Relaxed structures from a DFT study of atomic Si adsorbed on Al-terminated Al3Ti(110)

They can include metastable forms and reference structures, such as a clean host or a free molecule. Learned potentials proposed many of the starting structures, and made any amorphous part.

A slab (Al66SiTi18), relaxed in rev-vdW-DF2 with the first 48 atoms held:
85
Lattice="10.842 0 0 -2.7105 12.9145 0 0 0 22.5" pbc="T T F"
Al 1.355 2.152 6
Al 4.066 2.152 6
Al 6.776 2.152 6
Al 9.487 2.152 6
Al -1.355 6.457 6
Al 1.355 6.457 6
Al 4.066 6.457 6
Al 6.776 6.457 6
Al -1.355 10.762 6
Al 1.355 10.762 6
Al 4.066 10.762 6
Al 6.776 10.762 6
Al 0 0 7.355
Ti 2.711 0 7.355
Al 5.421 0 7.355
Ti 8.132 0 7.355
Ti 0 4.305 7.355
Al 2.71 4.305 7.355
Ti 5.421 4.305 7.355
Al 8.132 4.305 7.355
Al 0 8.61 7.355
Ti 2.711 8.61 7.355
Al 5.421 8.61 7.355
Ti 8.131 8.61 7.355
Al 1.355 2.152 8.71
Al 4.066 2.152 8.71
Al 6.776 2.152 8.71
Al 9.487 2.152 8.71
Al -1.355 6.457 8.71
Al 1.355 6.457 8.71
Al 4.066 6.457 8.71
Al 6.776 6.457 8.71
Al -1.355 10.762 8.71
Al 1.355 10.762 8.71
Al 4.066 10.762 8.71
Al 6.776 10.762 8.71
Ti 0 0 10.066
Al 2.711 0 10.066
Ti 5.421 0 10.066
Al 8.132 0 10.066
Al 0 4.305 10.066
Ti 2.71 4.305 10.066
Al 5.421 4.305 10.066
Ti 8.132 4.305 10.066
Ti 0 8.61 10.066
Al 2.711 8.61 10.066
Ti 5.421 8.61 10.066
Al 8.131 8.61 10.066
Al 1.351 2.147 11.408
Al 9.491 2.145 11.41
Al 4.059 2.165 11.417
Al 6.782 2.164 11.418
Al -1.356 6.458 11.421
Al 1.357 6.456 11.415
Al 4.065 6.457 11.409
Al 6.773 6.459 11.415
Al -1.361 10.771 11.41
Al 1.349 10.753 11.417
Al 4.072 10.752 11.416
Al 6.779 10.769 11.408
Al 5.42 0.003 12.608
Ti 2.734 0.003 12.828
Ti 8.106 0 12.829
Ti -0.002 4.295 12.789
Ti 5.42 4.298 12.795
Ti 2.709 8.619 12.794
Ti 8.131 8.621 12.789
Al -0.001 0.002 12.96
Al 2.703 4.336 12.963
Al 8.135 4.34 12.972
Al -0.006 8.577 12.972
Al 5.426 8.582 12.962
Al 1.357 2.165 14.061
Al 4.082 2.17 14.103
Al 6.76 2.17 14.105
Al 9.479 2.166 14.061
Al -1.357 6.459 14.083
Al 1.346 6.46 14.077
Al 4.064 6.459 14.071
Al 6.783 6.457 14.077
Al 1.37 10.749 14.103
Al 4.047 10.748 14.102
Al -1.35 10.752 14.062
Al 6.773 10.753 14.061
Si 5.424 0.002 15.057

A slab (Al66SiTi18), relaxed in rev-vdW-DF2 with the first 48 atoms held:
85
Lattice="10.842 0 0 -2.7105 12.9145 0 0 0 22.5" pbc="T T F"
Al 1.355 2.152 6
Al 4.066 2.152 6
Al 6.776 2.152 6
Al 9.487 2.152 6
Al -1.355 6.457 6
Al 1.355 6.457 6
Al 4.066 6.457 6
Al 6.776 6.457 6
Al -1.355 10.762 6
Al 1.355 10.762 6
Al 4.066 10.762 6
Al 6.776 10.762 6
Al 0 0 7.355
Ti 2.711 0 7.355
Al 5.421 0 7.355
Ti 8.132 0 7.355
Ti 0 4.305 7.355
Al 2.71 4.305 7.355
Ti 5.421 4.305 7.355
Al 8.132 4.305 7.355
Al 0 8.61 7.355
Ti 2.711 8.61 7.355
Al 5.421 8.61 7.355
Ti 8.131 8.61 7.355
Al 1.355 2.152 8.71
Al 4.066 2.152 8.71
Al 6.776 2.152 8.71
Al 9.487 2.152 8.71
Al -1.355 6.457 8.71
Al 1.355 6.457 8.71
Al 4.066 6.457 8.71
Al 6.776 6.457 8.71
Al -1.355 10.762 8.71
Al 1.355 10.762 8.71
Al 4.066 10.762 8.71
Al 6.776 10.762 8.71
Ti 0 0 10.066
Al 2.711 0 10.066
Ti 5.421 0 10.066
Al 8.132 0 10.066
Al 0 4.305 10.066
Ti 2.71 4.305 10.066
Al 5.421 4.305 10.066
Ti 8.132 4.305 10.066
Ti 0 8.61 10.066
Al 2.711 8.61 10.066
Ti 5.421 8.61 10.066
Al 8.131 8.61 10.066
Al 1.355 2.152 11.408
Al 4.063 2.154 11.415
Al 6.776 2.152 11.421
Al 9.489 2.151 11.415
Al 1.361 6.446 11.416
Al 9.48 6.447 11.418
Al 4.069 6.464 11.408
Al 6.771 6.466 11.41
Al -1.363 10.773 11.416
Al 1.36 10.773 11.418
Al 4.07 10.753 11.41
Al 6.772 10.755 11.408
Al -0.003 8.61 12.608
Ti 0 4.313 12.793
Ti 5.422 4.316 12.788
Ti 2.683 8.608 12.829
Ti 8.155 8.611 12.829
Ti 0 12.907 12.793
Ti 5.42 12.904 12.788
Al -0.006 0.029 12.962
Al 5.426 0.033 12.971
Al 2.716 4.276 12.961
Al 8.126 4.272 12.973
Al 5.419 8.61 12.96
Al 1.355 2.152 14.07
Al 4.074 2.152 14.076
Al 6.776 2.152 14.083
Al 9.478 2.154 14.077
Al -1.341 6.441 14.104
Al 1.337 6.441 14.102
Al 4.063 6.446 14.061
Al 6.781 6.446 14.061
Al -1.339 10.778 14.102
Al 1.338 10.778 14.103
Al 4.058 10.774 14.061
Al 6.777 10.773 14.06
Si 0 8.609 15.056
